Relaxed surfaces of HgHf8C6Zn2Bi (Pmm2)

Miller indices refer to the conventional cell with roughly a = 3.3 Å, b = 29.1 Å, c = 5.7 Å. A slab's termination, or an adsorbate's site, needn't be the most stable one. Unless it was free, the lattice is the bulk crystal's, which may come from another functional.

A (010) slab (4 Bi, 24 C, 32 Hf, 4 Hg and 8 Zn atoms), relaxed in r2SCAN with the first 52 atoms held:
72
Lattice="5.7338 0 0 0 6.6237 0 0 0 42.31" pbc="T T F"
Hf 3.793 0 11.992
Hf 0.957 1.656 11.992
Hf 3.793 3.312 11.992
Hf 0.957 4.968 11.992
C 5.718 0 13.125
C 2.858 1.656 13.136
C 5.718 3.312 13.125
C 2.858 4.968 13.136
Hf 1.899 0 14.57
Hf 4.766 1.656 14.561
Hf 1.899 3.312 14.57
Hf 4.766 4.968 14.561
C 3.81 0 15.858
C 0.944 1.656 15.858
C 3.81 3.312 15.858
C 0.944 4.968 15.858
Hf 5.721 0 17.14
Hf 2.856 1.656 17.142
Hf 5.721 3.312 17.14
Hf 2.856 4.968 17.142
C 1.899 0 18.586
C 4.765 1.656 18.586
C 1.899 3.312 18.586
C 4.765 4.968 18.586
Hf 3.81 0 19.732
Hf 0.943 1.656 19.731
Hf 3.81 3.312 19.732
Hf 0.943 4.968 19.731
Hg 5.725 0 22.141
Hg 2.856 1.656 22.141
Hg 5.725 3.312 22.141
Hg 2.856 4.968 22.141
Hf 3.81 0 24.551
Hf 0.943 1.656 24.551
Hf 3.81 3.312 24.551
Hf 0.943 4.968 24.551
C 1.899 0 25.697
C 4.765 1.656 25.697
C 1.899 3.312 25.697
C 4.765 4.968 25.697
Hf 5.721 0 27.143
Hf 2.856 1.656 27.141
Hf 5.721 3.312 27.143
Hf 2.856 4.968 27.141
C 3.81 0 28.424
C 0.944 1.656 28.424
C 3.81 3.312 28.424
C 0.944 4.968 28.424
Hf 1.899 0 29.713
Hf 4.766 1.656 29.722
Hf 1.899 3.312 29.713
Hf 4.766 4.968 29.722
Zn 3.304 4.98 6.118
Zn 2.562 0.488 7.236
Zn 2.561 2.842 7.223
Zn 1.789 4.972 8.351
Bi 4.845 1.656 9.472
Bi 4.776 4.967 9.468
Zn 1.906 0.318 9.768
Zn 1.905 2.995 9.764
C 5.713 0 31.149
C 5.713 3.312 31.149
C 2.862 1.656 31.155
C 2.862 4.968 31.155
Hf 3.807 0 32.315
Hf 0.939 1.656 32.279
Hf 3.807 3.312 32.315
Hf 0.939 4.968 32.279
Zn 1.774 0.001 34.381
Zn 1.774 3.311 34.381
Bi 4.832 1.656 34.85
Bi 4.833 4.968 34.85

A (001) slab (4 Bi, 24 C, 32 Hf, 4 Hg and 8 Zn atoms), relaxed in r2SCAN with the first 44 atoms held:
72
Lattice="3.3119 0 0 0 29.2824 0 0 0 31.2749" pbc="T T F"
C 1.656 3.556 12.275
Hf 1.656 7.581 12.275
Hf 1.656 21.702 12.275
C 1.656 25.727 12.275
Hg 0 0 13.234
Hf 0 5.001 13.23
C 0 9.016 13.227
C 0 20.267 13.227
Hf 0 24.281 13.23
Hf 1.656 2.41 14.187
C 1.656 6.283 14.187
Hf 1.656 10.149 14.2
Hf 1.656 19.133 14.2
C 1.656 22.999 14.187
Hf 1.656 26.872 14.187
Zn 1.656 14.641 14.556
C 0 3.555 15.142
Hf 0 7.571 15.142
Zn 0 12.387 15.12
Zn 0 16.895 15.12
Hf 0 21.711 15.142
C 0 25.727 15.142
Hg 1.656 0 16.1
Hf 1.656 4.999 16.099
C 1.656 9.005 16.101
C 1.656 20.277 16.101
Hf 1.656 24.283 16.099
Zn 0 14.641 16.402
Hf 0 10.15 17.037
Hf 0 19.133 17.037
Hf 0 2.409 17.053
C 0 6.283 17.053
C 0 22.999 17.053
Hf 0 26.873 17.053
C 1.656 3.556 18.008
Hf 1.656 7.581 18.009
Bi 1.656 12.669 18.041
Bi 1.656 16.614 18.041
Hf 1.656 21.702 18.009
C 1.656 25.727 18.008
Hf 0 5.001 18.964
C 0 9.016 18.961
C 0 20.267 18.961
Hf 0 24.281 18.964
Hg 0 0 7.473
Hf 1.656 2.403 8.608
Hf 1.656 26.879 8.608
C 0 3.565 9.402
C 0 25.717 9.402
Hg 1.656 0 10.366
Hf 1.656 4.944 10.502
Hf 1.656 24.338 10.502
C 0 6.314 11.285
C 0 22.968 11.285
Hf 0 2.375 11.352
Hf 0 26.908 11.352
C 1.656 6.246 19.942
Hf 1.656 10.205 19.937
Hf 1.656 19.078 19.937
C 1.656 23.036 19.942
Zn 1.656 14.641 20.639
Hf 0 7.614 20.725
Hf 0 21.668 20.725
Zn 0 12.451 21.071
Zn 0 16.831 21.071
C 1.656 8.921 21.848
C 1.656 20.361 21.848
Hf 0 10.061 22.655
Zn 0 14.641 22.661
Hf 0 19.221 22.655
Bi 1.656 12.374 23.898
Bi 1.656 16.908 23.898

A (102) slab (10 Bi, 60 C, 80 Hf, 10 Hg and 20 Zn atoms), relaxed in r2SCAN with the first 83 atoms held:
180
Lattice="8.7607 0 0 0 29.2824 0 0 0 27.6623" pbc="T T F"
Hg 3.122 0 11.492
Hf 3.121 4.999 11.491
C 3.122 9.005 11.493
C 3.122 20.277 11.493
Hf 3.121 24.283 11.491
Zn 1.228 12.387 11.835
Zn 1.228 16.895 11.835
C 1.243 3.555 11.852
Hf 1.243 7.571 11.852
Hf 1.243 21.711 11.852
C 1.243 25.727 11.852
Hf 8.126 2.41 12.213
C 8.126 6.283 12.213
Hf 8.135 10.149 12.223
Hf 8.135 19.133 12.223
C 8.126 22.999 12.213
Hf 8.126 26.872 12.213
Zn 8.368 14.641 12.493
Hg 6.251 0 12.577
Hf 6.248 5.001 12.574
C 6.246 9.016 12.571
C 6.246 20.267 12.571
Hf 6.248 24.281 12.574
Zn 2.068 14.641 12.805
C 4.371 3.556 12.935
Hf 4.371 7.581 12.936
Hf 4.371 21.702 12.936
C 4.371 25.727 12.935
Bi 4.392 12.669 12.96
Bi 4.392 16.614 12.96
Hf 2.494 2.409 13.297
C 2.493 6.283 13.296
Hf 2.483 10.15 13.284
Hf 2.483 19.133 13.284
C 2.493 22.999 13.296
Hf 2.494 26.873 13.297
Hg 0.618 0 13.66
Hf 0.617 4.999 13.659
C 0.618 9.005 13.66
C 0.618 20.277 13.66
Hf 0.617 24.283 13.659
C 7.5 3.555 14.019
Hf 7.5 7.571 14.019
Zn 7.485 12.387 14.003
Zn 7.485 16.895 14.003
Hf 7.5 21.711 14.019
C 7.5 25.727 14.019
Hf 5.622 2.41 14.381
C 5.622 6.283 14.381
Hf 5.631 10.149 14.391
Hf 5.631 19.133 14.391
C 5.622 22.999 14.381
Hf 5.622 26.872 14.381
Hg 3.747 0 14.744
Hf 3.744 5.001 14.741
C 3.742 9.016 14.739
Zn 5.864 14.641 14.66
C 3.742 20.267 14.739
Hf 3.744 24.281 14.741
Zn 8.324 14.641 14.972
C 1.867 3.556 15.103
Hf 1.867 7.581 15.103
Bi 1.888 12.669 15.127
Bi 1.888 16.614 15.127
Hf 1.867 21.702 15.103
C 1.867 25.727 15.103
Hf 8.75 2.409 15.464
C 8.75 6.283 15.464
Hf 8.739 10.15 15.452
Hf 8.739 19.133 15.452
C 8.75 22.999 15.464
Hf 8.75 26.873 15.464
Hg 6.874 0 15.827
Hf 6.874 4.999 15.827
C 6.875 9.005 15.828
C 6.875 20.277 15.828
Hf 6.874 24.283 15.827
C 4.996 3.555 16.187
Hf 4.996 7.571 16.187
Zn 4.981 12.387 16.17
Zn 4.981 16.895 16.17
Hf 4.996 21.711 16.187
C 4.996 25.727 16.187
Bi 1.004 11.942 7.653
Bi 1.004 17.34 7.653
Hf 4.133 10.108 8.015
Hf 4.133 19.175 8.015
Zn 0.83 14.641 8.102
Zn 7.024 14.641 8.052
Zn 5.668 12.478 8.192
Zn 5.668 16.805 8.192
C 2.486 8.85 8.396
C 2.486 20.433 8.396
Hf 0.642 7.497 8.787
Zn 4.443 14.641 8.784
Hf 0.642 21.785 8.787
Hf 7.345 10.258 9.026
Hf 7.345 19.024 9.026
C 7.549 6.169 9.084
C 7.549 23.113 9.084
C 5.515 9.092 9.281
C 5.515 20.191 9.281
Hf 5.748 4.895 9.503
Zn 3.361 12.443 9.455
Zn 3.361 16.839 9.455
Hf 5.748 24.387 9.503
C 3.849 3.459 9.82
Hf 3.67 7.654 9.821
Hf 3.67 21.629 9.821
C 3.849 25.823 9.82
Hf 1.799 10.147 10.011
Hf 1.799 19.135 10.011
Hf 2.094 2.41 10.139
C 1.823 6.306 10.052
C 1.823 22.977 10.052
Hf 2.094 26.872 10.139
C 8.683 8.991 10.304
Zn 2.358 14.641 10.323
C 8.683 20.292 10.304
Hg 0.166 0 10.424
Hf 8.715 5.036 10.535
Hf 8.715 24.246 10.535
Hf 6.841 7.595 10.696
Hf 6.841 21.687 10.696
C 6.875 3.611 10.813
Bi 7.035 12.643 10.779
Bi 7.035 16.639 10.779
C 6.875 25.671 10.813
C 4.993 6.253 11.044
C 4.993 23.03 11.044
Hf 4.977 10.215 11.138
Hf 4.977 19.068 11.138
Hf 5.046 2.391 11.208
Hf 5.046 26.891 11.208
Hf 3.134 2.364 16.485
Hf 3.087 10.159 16.49
Zn 3.788 14.641 16.498
Hf 3.087 19.123 16.49
Hf 3.134 26.919 16.485
C 3.122 6.315 16.635
C 3.122 22.968 16.635
Hg 1.292 0 16.858
C 1.23 8.961 16.858
C 1.23 20.322 16.858
Hf 1.271 4.989 16.967
Hf 1.271 24.293 16.967
Hf 8.16 7.538 17.141
Zn 6.318 14.641 17.069
Hf 8.16 21.744 17.141
C 8.181 3.59 17.383
C 8.181 25.692 17.383
Hf 5.999 10.118 17.546
Hf 5.999 19.165 17.546
C 6.283 6.258 17.627
Bi 7.849 12.442 17.581
Bi 7.849 16.841 17.581
C 6.283 23.024 17.627
Hf 6.311 2.404 17.683
Hf 6.311 26.879 17.683
Hf 4.447 4.907 17.859
C 4.198 9.078 17.89
C 4.198 20.204 17.89
Hf 4.447 24.375 17.859
Hg 4.487 0 18.13
Hf 2.365 7.677 18.175
Hf 2.365 21.606 18.175
C 2.593 3.471 18.341
C 2.593 25.811 18.341
C 0.539 6.382 18.596
C 0.539 22.901 18.596
Hf 0.774 2.359 18.651
Hf 0.774 26.924 18.651
Hg 7.669 0 18.932
Hf 7.467 5.079 18.895
Hf 7.467 24.204 18.895
C 5.587 3.649 19.297
C 5.587 25.634 19.297
Hf 3.882 2.452 19.661
Hf 3.882 26.831 19.661
Hg 2.012 0 20.135

A (102) slab (10 Bi, 60 C, 80 Hf, 10 Hg and 20 Zn atoms), relaxed in r2SCAN with the first 73 atoms held:
180
Lattice="8.7607 0 0 0 29.2824 0 0 0 27.6223" pbc="T T F"
Zn 2.068 14.641 11.68
C 4.371 3.556 11.811
Hf 4.371 7.581 11.811
Bi 4.392 12.669 11.835
Bi 4.392 16.614 11.835
Hf 4.371 21.702 11.811
C 4.371 25.727 11.811
Hf 2.494 2.409 12.172
C 2.493 6.283 12.172
Hf 2.483 10.15 12.159
Hf 2.483 19.133 12.159
C 2.493 22.999 12.172
Hf 2.494 26.873 12.172
Hg 0.618 0 12.535
Hf 0.617 4.999 12.534
C 0.618 9.005 12.536
C 0.618 20.277 12.536
Hf 0.617 24.283 12.534
C 7.5 3.555 12.895
Hf 7.5 7.571 12.895
Zn 7.485 12.387 12.878
Zn 7.485 16.895 12.878
Hf 7.5 21.711 12.895
C 7.5 25.727 12.895
Hf 5.622 2.41 13.256
C 5.622 6.283 13.256
Hf 5.631 10.149 13.266
Hf 5.631 19.133 13.266
C 5.622 22.999 13.256
Hf 5.622 26.872 13.256
Zn 5.864 14.641 13.536
Hg 3.747 0 13.62
Hf 3.744 5.001 13.617
C 3.742 9.016 13.614
C 3.742 20.267 13.614
Hf 3.744 24.281 13.617
Zn 8.324 14.641 13.848
C 1.867 3.556 13.978
Hf 1.867 7.581 13.979
Bi 1.888 12.669 14.003
Bi 1.888 16.614 14.003
Hf 1.867 21.702 13.979
C 1.867 25.727 13.978
Hf 8.75 2.409 14.34
C 8.75 6.283 14.339
Hf 8.739 10.15 14.327
Hf 8.739 19.133 14.327
C 8.75 22.999 14.339
Hf 8.75 26.873 14.34
Hg 6.874 0 14.703
Hf 6.874 4.999 14.702
C 6.875 9.005 14.703
C 6.875 20.277 14.703
Hf 6.874 24.283 14.702
Zn 4.981 12.387 15.046
Zn 4.981 16.895 15.046
C 4.996 3.555 15.062
Hf 4.996 7.571 15.062
Hf 4.996 21.711 15.062
C 4.996 25.727 15.062
Hf 3.118 2.41 15.424
C 3.118 6.283 15.424
Hf 3.127 10.149 15.434
Hf 3.127 19.133 15.434
C 3.118 22.999 15.424
Hf 3.118 26.872 15.424
Zn 3.36 14.641 15.703
Hg 1.243 0 15.787
Hf 1.24 5.001 15.784
C 1.238 9.016 15.782
C 1.238 20.267 15.782
Hf 1.24 24.281 15.784
Zn 5.82 14.641 16.015
Bi 0.752 12.414 7.321
Bi 0.752 16.869 7.321
Hf 7.368 10.086 7.954
Hf 7.368 19.197 7.954
C 5.638 8.915 8.33
C 5.638 20.367 8.33
Hf 3.779 7.502 8.754
Zn 3.355 12.387 8.841
Zn 3.355 16.896 8.841
Hf 3.779 21.781 8.754
C 1.926 6.175 9.043
Hf 1.71 10.16 9.044
Zn 1.858 14.641 9.014
Zn 4.488 14.641 8.991
Hf 1.71 19.122 9.044
C 1.926 23.108 9.043
C 8.633 9.059 9.281
Bi 6.723 12.695 9.258
Bi 6.723 16.588 9.258
C 8.633 20.224 9.281
Hf 0.12 4.894 9.457
Hf 0.12 24.389 9.457
C 6.98 3.457 9.775
Hf 6.792 7.662 9.776
Hf 6.792 21.62 9.776
C 6.98 25.826 9.775
Hf 4.93 10.179 9.933
Hf 4.93 19.103 9.933
C 4.957 6.309 10.003
C 4.957 22.973 10.003
Hf 5.23 2.389 10.106
Hf 5.23 26.893 10.106
C 3.087 8.948 10.299
C 3.087 20.335 10.299
Hg 3.311 0 10.404
Hf 3.088 5.03 10.492
Hf 3.088 24.253 10.492
Zn 1.075 12.472 10.599
Zn 1.075 16.811 10.599
Hf 1.215 7.565 10.681
Hf 1.215 21.718 10.681
C 1.248 3.615 10.769
C 1.248 25.668 10.769
C 8.119 6.252 10.997
C 8.119 23.031 10.997
Hf 8.181 2.393 11.167
Hf 8.107 10.191 11.151
Zn 8.295 14.641 11.231
Hf 8.107 19.091 11.151
Hf 8.181 26.889 11.167
Hg 6.342 0 11.426
Hf 6.256 4.987 11.423
C 6.222 9.002 11.447
C 6.222 20.28 11.447
Hf 6.256 24.296 11.423
C 8.149 3.58 16.148
C 8.149 25.703 16.148
Hf 8.125 7.584 16.174
Hf 8.125 21.699 16.174
Hf 6.275 2.37 16.443
Hf 6.206 10.167 16.448
Hf 6.206 19.115 16.448
Hf 6.275 26.912 16.443
Bi 7.953 12.704 16.494
Bi 7.953 16.578 16.494
C 6.251 6.313 16.598
C 6.251 22.969 16.598
Hg 4.436 0 16.82
C 4.366 8.951 16.831
C 4.366 20.332 16.831
Hf 4.403 4.988 16.927
Hf 4.403 24.294 16.927
Hf 2.525 7.538 17.102
Hf 2.525 21.745 17.102
Zn 2.687 12.425 17.174
Zn 2.687 16.857 17.174
C 2.554 3.589 17.345
Zn 1.318 14.641 17.293
C 2.554 25.693 17.345
Hf 0.391 10.186 17.499
Hf 0.391 19.096 17.499
Hf 0.686 2.404 17.642
C 0.659 6.255 17.593
C 0.659 23.027 17.593
Hf 0.686 26.878 17.642
Hf 7.583 4.911 17.824
C 7.411 9.091 17.826
C 7.411 20.192 17.826
Hf 7.583 24.371 17.824
Hg 7.617 0 18.078
Hf 5.494 7.672 18.136
Zn 4.129 14.641 18.111
Hf 5.494 21.611 18.136
C 5.731 3.469 18.3
C 5.731 25.813 18.3
Hf 3.913 2.357 18.611
C 3.685 6.381 18.555
C 3.685 22.901 18.555
Hf 3.913 26.926 18.611
Hg 2.046 0 18.886
Hf 1.842 5.075 18.856
Hf 1.842 24.208 18.856
C 8.726 3.648 19.257
C 8.726 25.634 19.257
Hf 7.019 2.448 19.617
Hf 7.019 26.835 19.617
Hg 5.15 0 20.102

A (112) slab (10 Bi, 60 C, 80 Hf, 10 Hg and 20 Zn atoms), relaxed in r2SCAN with the first 82 atoms held:
180
Lattice="8.7607 0 0 2.504 29.3625 0 0 0 28.5231" pbc="T T F"
Bi 6.896 16.541 11.823
Hf 10.63 26.826 11.836
C 1.243 3.44 11.916
C 3.122 8.901 11.96
Hf 8.752 24.215 12.004
Hf 8.126 2.271 12.192
Hf 1.243 7.445 12.213
Hf 6.875 21.617 12.175
Hf 4.987 19.029 12.333
Hg 8.755 29.203 12.376
C 8.126 6.133 12.478
C 6.875 25.631 12.471
Zn 1.228 12.249 12.551
C 4.997 22.884 12.63
Hf 6.248 4.829 12.743
Hf 8.135 9.988 12.773
C 3.122 20.142 12.792
Zn 9.989 16.744 12.884
Hf 4.998 26.747 12.917
C 4.371 3.36 12.996
C 6.246 8.832 13.037
Hf 3.121 24.137 13.087
Hf 2.494 2.19 13.272
Hf 4.371 7.374 13.294
Hf 10.004 21.546 13.256
Zn 8.368 14.448 13.374
Hf 8.135 18.948 13.437
Hg 3.122 29.123 13.456
C 2.493 6.053 13.558
C 10.004 25.551 13.553
Bi 4.392 12.446 13.694
Zn 2.068 14.425 13.685
C 8.126 22.804 13.712
Hf 0.617 4.746 13.825
Hf 2.483 9.91 13.831
C 6.246 20.052 13.867
Bi 4.392 16.381 13.985
Hf 8.126 26.666 13.998
C 7.5 3.28 14.078
C 9.379 8.741 14.122
Hf 6.248 24.055 14.166
Hf 4.371 21.457 14.337
Hf 5.622 2.111 14.354
Hf 7.5 7.285 14.374
Hf 2.483 18.869 14.494
Hg 6.251 29.043 14.538
C 5.622 5.973 14.64
C 4.371 25.471 14.633
Zn 7.485 12.089 14.713
C 2.493 22.724 14.792
Hf 3.744 4.669 14.904
Hf 5.631 9.828 14.935
Zn 7.485 16.584 15.046
C 9.379 19.982 14.954
Hf 2.494 26.587 15.078
C 1.867 3.2 15.158
C 3.742 8.672 15.199
Hf 9.378 23.977 15.248
Hf 8.75 2.03 15.434
Hf 7.5 21.386 15.418
Hf 1.867 7.214 15.456
Zn 5.864 14.288 15.535
Hf 5.631 18.788 15.598
Hg 9.378 28.963 15.618
C 8.75 5.893 15.72
C 7.5 25.391 15.714
Zn 8.324 14.265 15.846
Bi 1.888 12.286 15.855
C 5.622 22.644 15.874
Hf 6.874 4.586 15.987
Hf 8.739 9.75 15.993
C 3.742 19.892 16.029
Bi 1.888 16.22 16.147
C 4.996 3.12 16.239
Hf 5.622 26.506 16.159
C 6.875 8.581 16.284
Hf 3.744 23.895 16.328
Hf 3.118 1.951 16.515
Hf 4.996 7.125 16.536
Hf 1.867 21.297 16.498
Hf 8.739 18.709 16.656
Hg 3.747 28.883 16.7
Bi 3.102 16.967 7.547
Bi 1.152 10.886 7.864
Hf 9.863 19.376 8.15
C 8.145 20.52 8.612
Zn 5.874 16.849 8.977
Hf 6.28 21.907 9.131
Zn 3.466 14.705 9.178
Bi 8.975 16.672 9.151
Hf 4.223 19.158 9.268
Zn 5.904 14.371 9.409
Hf 7.47 10.037 9.525
C 2.392 20.283 9.545
C 4.427 23.213 9.516
Zn 1.464 12.874 9.787
C 5.664 8.932 9.933
Hf 2.62 24.441 10.016
Zn 3.954 12.334 10.08
Hf 7.428 19.147 10.118
Hf 9.296 21.67 10.142
Hf 3.773 7.552 10.244
C 9.444 25.847 10.413
C 1.913 6.195 10.462
C 7.459 23.003 10.468
Hf 1.74 10.158 10.642
C 5.584 20.356 10.553
Hf 8.882 4.901 10.771
Zn 3.666 16.799 10.824
Hf 7.699 26.892 10.84
C 6.936 3.461 10.935
C 8.667 9.012 10.921
Hf 3.719 21.696 11.043
Hf 5.585 24.251 11.043
Zn 1.881 14.984 11.122
Hf 5.197 2.355 11.197
Bi 7.013 12.485 11.168
Hf 6.796 7.589 11.279
Hf 1.851 19.039 11.33
Hg 5.787 29.275 11.312
C 4.948 6.246 11.406
C 3.735 25.645 11.415
C 10.621 22.99 11.464
Hf 4.977 10.103 11.611
C 8.725 20.22 11.71
Hf 3.089 4.934 11.789
C 3.125 5.818 16.789
Zn 5.025 12.032 16.801
C 10.653 25.287 16.795
Hf 1.252 4.49 16.99
C 8.758 22.529 17.039
C 6.883 19.882 17.089
Hf 3.133 9.679 17.154
Hf 8.78 26.472 17.179
C 8.152 3.063 17.313
C 1.225 8.536 17.443
Zn 5.109 16.442 17.392
Hf 6.277 1.835 17.526
Hf 5.034 21.272 17.454
Hf 6.909 23.827 17.466
Hf 2.945 18.604 17.649
Hf 8.127 7.061 17.659
Hg 6.944 28.807 17.724
C 6.257 5.761 17.974
Zn 6.15 14.214 17.983
C 3.164 22.511 18.035
C 5.06 25.19 17.987
Hf 6.202 9.642 18.095
C 9.943 19.651 18.082
Hf 4.409 4.41 18.197
C 4.372 8.375 18.405
Bi 8.061 12.22 18.356
Zn 3.654 14.043 18.428
Hf 10.089 23.834 18.366
Hf 3.191 26.348 18.371
C 2.561 2.978 18.505
Hf 8.002 21.073 18.484
Hf 2.523 6.929 18.569
Hf 0.689 1.78 18.712
C 0.665 5.615 18.935
Zn 2.423 11.886 18.855
C 8.236 25.237 18.95
C 6.191 22.314 18.99
Hg 10.127 28.714 18.987
Hf 7.592 4.269 19.079
Hf 9.129 9.615 19.153
Hf 6.418 26.326 19.341
C 7.385 8.465 19.403
Hf 4.347 23.595 19.384
C 5.737 2.795 19.459
Hf 5.502 7.009 19.607
Hf 3.918 1.663 19.685
Hg 4.553 28.654 19.786
C 3.684 5.679 19.921
C 2.47 24.987 19.89
Hf 1.845 4.346 20.113
Hf 9.525 26.157 20.339
C 8.733 2.904 20.414
Hf 7.027 1.683 20.696
Hg 7.661 28.565 20.993
